Relaxed structures: R-3m Bi2GeTe4(0001) on Pm-3m PbTiO3(110)

5 cells of Bi2GeTe4(0001) on 4 of PbTiO3(110), with [10-10] along [001]; the film is strained by +4.7% and +2.6% in the plane and −3.8% along its normal. The learned potential PET-MAD placed the film on the substrate, for up to three pairs of terminations. DFT then relaxed up to 6 Å on each side of the interface, with the rest of the substrate held and the rest of the film rigid, and the same atoms of each slab alone.

The interface (20 Bi, 10 Ge, 84 O, 28 Pb, 40 Te and 28 Ti atoms), relaxed in r2SCAN+rVV10:
210
Lattice="-7.8592 0 0 -3.9296 -11.1145 0 0 0 60.48" pbc="T T F"
O -9.811 -7.281 7.3
O -5.882 -7.281 7.3
O -5.882 -1.724 7.3
O -1.952 -1.724 7.3
Pb -7.841 -6.163 7.759
Pb -3.912 -6.163 7.759
Pb -7.841 -0.605 7.759
Pb -3.912 -0.605 7.759
O -7.85 -8.257 8.755
O -3.921 -8.257 8.755
O -7.85 -2.7 8.755
O -3.921 -2.7 8.755
Ti -9.809 -8.277 8.934
Ti -5.879 -8.277 8.934
Ti -5.879 -2.72 8.934
Ti -1.95 -2.72 8.934
O -9.815 -9.889 9.91
O -5.886 -9.889 9.91
O -5.886 -4.332 9.91
O -1.956 -4.332 9.91
O -9.826 -7.032 10.207
O -5.897 -7.032 10.207
O -5.897 -1.474 10.207
O -1.967 -1.474 10.207
Ti -9.736 -10.966 11.41
Ti -5.807 -10.966 11.41
Ti -9.736 -5.409 11.41
Ti -5.807 -5.409 11.41
O -7.867 -5.603 11.549
O -3.938 -5.603 11.549
O -7.867 -0.045 11.549
O -3.938 -0.045 11.549
Pb -7.815 -8.081 11.626
Pb -3.885 -8.081 11.626
Pb -7.815 -2.523 11.626
Pb -3.885 -2.523 11.626
O -9.824 -9.725 12.869
O -5.894 -9.725 12.869
O -9.824 -6.947 12.869
O -5.894 -6.947 12.869
O -5.894 -4.168 12.869
O -1.965 -4.168 12.869
O -5.894 -1.389 12.869
O -1.965 -1.389 12.869
Ti -9.824 -8.336 14.258
O -7.859 -8.336 14.258
Ti -5.894 -8.336 14.258
O -3.93 -8.336 14.258
Pb -7.859 -5.557 14.258
Pb -3.93 -5.557 14.258
O -7.859 -2.779 14.258
Ti -5.894 -2.779 14.258
O -3.93 -2.779 14.258
Ti -1.965 -2.779 14.258
Pb -3.93 0 14.258
Pb 0 0 14.258
O -9.824 -9.725 15.647
O -5.894 -9.725 15.647
O -9.824 -6.947 15.647
O -5.894 -6.947 15.647
O -5.894 -4.168 15.647
O -1.965 -4.168 15.647
O -5.894 -1.389 15.647
O -1.965 -1.389 15.647
Pb -7.859 -8.336 17.037
Pb -3.93 -8.336 17.037
O -7.859 -5.557 17.037
Ti -5.894 -5.557 17.037
O -3.93 -5.557 17.037
Ti -1.965 -5.557 17.037
Pb -7.859 -2.779 17.037
Pb -3.93 -2.779 17.037
Ti -5.894 0 17.037
O -3.93 0 17.037
Ti -1.965 0 17.037
O 0 0 17.037
O -9.824 -9.725 18.426
O -5.894 -9.725 18.426
O -9.824 -6.947 18.426
O -5.894 -6.947 18.426
O -5.894 -4.168 18.426
O -1.965 -4.168 18.426
O -5.894 -1.389 18.426
O -1.965 -1.389 18.426
Ti -9.824 -8.336 19.815
O -7.859 -8.336 19.815
Ti -5.894 -8.336 19.815
O -3.93 -8.336 19.815
Pb -7.859 -5.557 19.815
Pb -3.93 -5.557 19.815
O -7.859 -2.779 19.815
Ti -5.894 -2.779 19.815
O -3.93 -2.779 19.815
Ti -1.965 -2.779 19.815
Pb -3.93 0 19.815
Pb 0 0 19.815
O -9.799 -6.97 21.165
O -5.927 -6.964 21.16
O -5.945 -1.401 21.156
O -1.922 -1.409 21.163
O -9.812 -9.737 21.257
O -5.911 -9.736 21.252
O -5.913 -4.178 21.26
O -1.95 -4.185 21.256
Pb -7.851 -8.163 22.489
Pb -3.92 -8.206 22.546
O -3.932 -5.662 22.54
Pb -7.856 -2.616 22.45
Ti -9.786 -11.035 22.631
Ti -5.915 -11.028 22.635
Ti -5.854 -5.476 22.637
Ti -1.982 -5.475 22.64
Pb -3.919 -2.655 22.61
O -3.933 -0.166 22.568
O -7.862 -0.049 22.648
O -7.864 -5.681 22.672
O -9.846 -7.157 23.821
O -5.881 -7.165 23.801
O -5.978 -1.6 23.8
O -1.886 -1.584 23.826
O -9.8 -10.019 24.188
O -5.929 -10.003 24.167
O -5.896 -4.464 24.187
O -1.969 -4.45 24.18
O -3.938 -2.842 25.216
Pb -3.92 -10.98 25.28
O -3.94 -8.624 25.32
Ti -9.769 -8.2 25.285
Ti -5.928 -8.19 25.279
Pb -7.841 -5.452 25.313
Ti -5.9 -2.627 25.28
Ti -1.94 -2.639 25.285
O -7.854 -8.462 25.434
O -7.855 -3.07 25.489
Pb -3.914 -0.193 25.796
Pb -3.911 -5.667 25.886
O -5.748 -6.924 26.512
O -5.83 -1.376 26.521
O -9.982 -6.981 26.552
O -2.047 -1.444 26.572
Te -3.961 -8.53 28.913
Te -7.893 -6.221 28.913
Te -3.962 -4.034 28.89
Te -7.897 -1.799 28.887
Te -7.888 -10.63 29.014
Bi -5.319 -6.259 30.535
Bi -5.252 -10.707 30.613
Bi -9.277 -8.399 30.601
Bi -9.193 -3.997 30.581
Bi -5.376 -1.785 30.555
Te -10.507 -10.715 32.591
Te -6.593 -8.464 32.617
Te -2.673 -6.247 32.626
Te -6.598 -4.032 32.577
Te -2.669 -1.819 32.641
Ge -7.944 -10.694 34.215
Ge -4.015 -8.472 34.215
Ge -7.944 -6.249 34.215
Ge -4.015 -4.026 34.215
Ge -7.944 -1.803 34.215
Te -5.306 -10.698 35.834
Te -9.236 -8.475 35.834
Te -5.306 -6.252 35.834
Te -9.236 -4.029 35.834
Te -5.306 -1.806 35.834
Bi -10.567 -10.696 37.841
Bi -6.637 -8.473 37.841
Bi -2.708 -6.25 37.841
Bi -6.637 -4.027 37.841
Bi -2.708 -1.804 37.841
Te -7.949 -10.697 39.497
Te -4.019 -8.474 39.497
Te -7.949 -6.251 39.497
Te -4.019 -4.028 39.497
Te -7.949 -1.805 39.497
Te -5.284 -10.699 42.472
Te -9.214 -8.476 42.472
Te -5.284 -6.253 42.472
Te -9.214 -4.03 42.472
Te -5.284 -1.807 42.472
Bi -10.546 -10.696 44.131
Bi -6.616 -8.473 44.131
Bi -2.686 -6.25 44.131
Bi -6.616 -4.027 44.131
Bi -2.686 -1.804 44.131
Te -7.919 -10.697 46.141
Te -3.99 -8.474 46.141
Te -7.919 -6.251 46.141
Te -3.99 -4.028 46.141
Te -7.919 -1.806 46.141
Ge -5.324 -10.694 47.769
Ge -9.254 -8.472 47.769
Ge -5.324 -6.249 47.769
Ge -9.254 -4.026 47.769
Ge -5.324 -1.803 47.769
Te -10.559 -10.695 49.395
Te -6.629 -8.472 49.395
Te -2.699 -6.249 49.395
Te -6.629 -4.026 49.395
Te -2.699 -1.803 49.395
Bi -7.974 -10.695 51.432
Bi -4.045 -8.472 51.432
Bi -7.974 -6.249 51.432
Bi -4.045 -4.026 51.432
Bi -7.974 -1.803 51.432
Te -5.36 -10.695 53.092
Te -9.29 -8.472 53.092
Te -5.36 -6.249 53.092
Te -1.431 -4.026 53.092
Te -5.36 -1.803 53.092

The strained slab of R-3m Bi2GeTe4(0001) alone (20 Bi, 10 Ge and 40 Te atoms), relaxed in r2SCAN+rVV10:
70
Lattice="-7.8592 0 0 -3.9296 -11.1145 0 0 0 38.4" pbc="T T F"
Te -7.891 -10.705 7.098
Te -3.962 -8.482 7.098
Te -7.891 -6.259 7.098
Te -3.962 -4.036 7.098
Te -7.891 -1.813 7.098
Bi -5.301 -10.7 8.757
Bi -9.231 -8.477 8.757
Bi -5.301 -6.255 8.757
Bi -9.231 -4.032 8.757
Bi -5.301 -1.809 8.757
Te -10.544 -10.706 10.795
Te -6.615 -8.483 10.795
Te -2.685 -6.26 10.795
Te -6.615 -4.037 10.795
Te -2.685 -1.814 10.795
Ge -7.975 -10.704 12.425
Ge -4.045 -8.481 12.425
Ge -7.975 -6.258 12.425
Ge -4.045 -4.035 12.425
Ge -7.975 -1.812 12.425
Te -5.337 -10.707 14.044
Te -9.267 -8.484 14.044
Te -5.337 -6.261 14.044
Te -9.267 -4.038 14.044
Te -5.337 -1.815 14.044
Bi -10.597 -10.705 16.051
Bi -6.668 -8.482 16.051
Bi -2.738 -6.26 16.051
Bi -6.668 -4.037 16.051
Bi -2.738 -1.814 16.051
Te -7.979 -10.706 17.707
Te -4.05 -8.483 17.707
Te -7.979 -6.26 17.707
Te -4.05 -4.037 17.707
Te -7.979 -1.815 17.707
Te -5.315 -10.708 20.683
Te -9.244 -8.485 20.683
Te -5.315 -6.262 20.683
Te -9.244 -4.039 20.683
Te -5.315 -1.816 20.683
Bi -10.576 -10.706 22.342
Bi -6.646 -8.483 22.342
Bi -2.717 -6.26 22.342
Bi -6.646 -4.037 22.342
Bi -2.717 -1.814 22.342
Te -7.95 -10.707 24.352
Te -4.02 -8.484 24.352
Te -7.95 -6.261 24.352
Te -4.02 -4.038 24.352
Te -7.95 -1.815 24.352
Ge -5.355 -10.704 25.979
Ge -9.285 -8.481 25.979
Ge -5.355 -6.258 25.979
Ge -9.285 -4.035 25.979
Ge -5.355 -1.812 25.979
Te -10.589 -10.704 27.606
Te -6.659 -8.482 27.606
Te -2.73 -6.259 27.606
Te -6.659 -4.036 27.606
Te -2.73 -1.813 27.606
Bi -8.005 -10.704 29.643
Bi -4.075 -8.481 29.643
Bi -8.005 -6.258 29.643
Bi -4.075 -4.035 29.643
Bi -8.005 -1.812 29.643
Te -5.391 -10.704 31.302
Te -9.32 -8.481 31.302
Te -5.391 -6.258 31.302
Te -1.461 -4.035 31.302
Te -5.391 -1.813 31.302
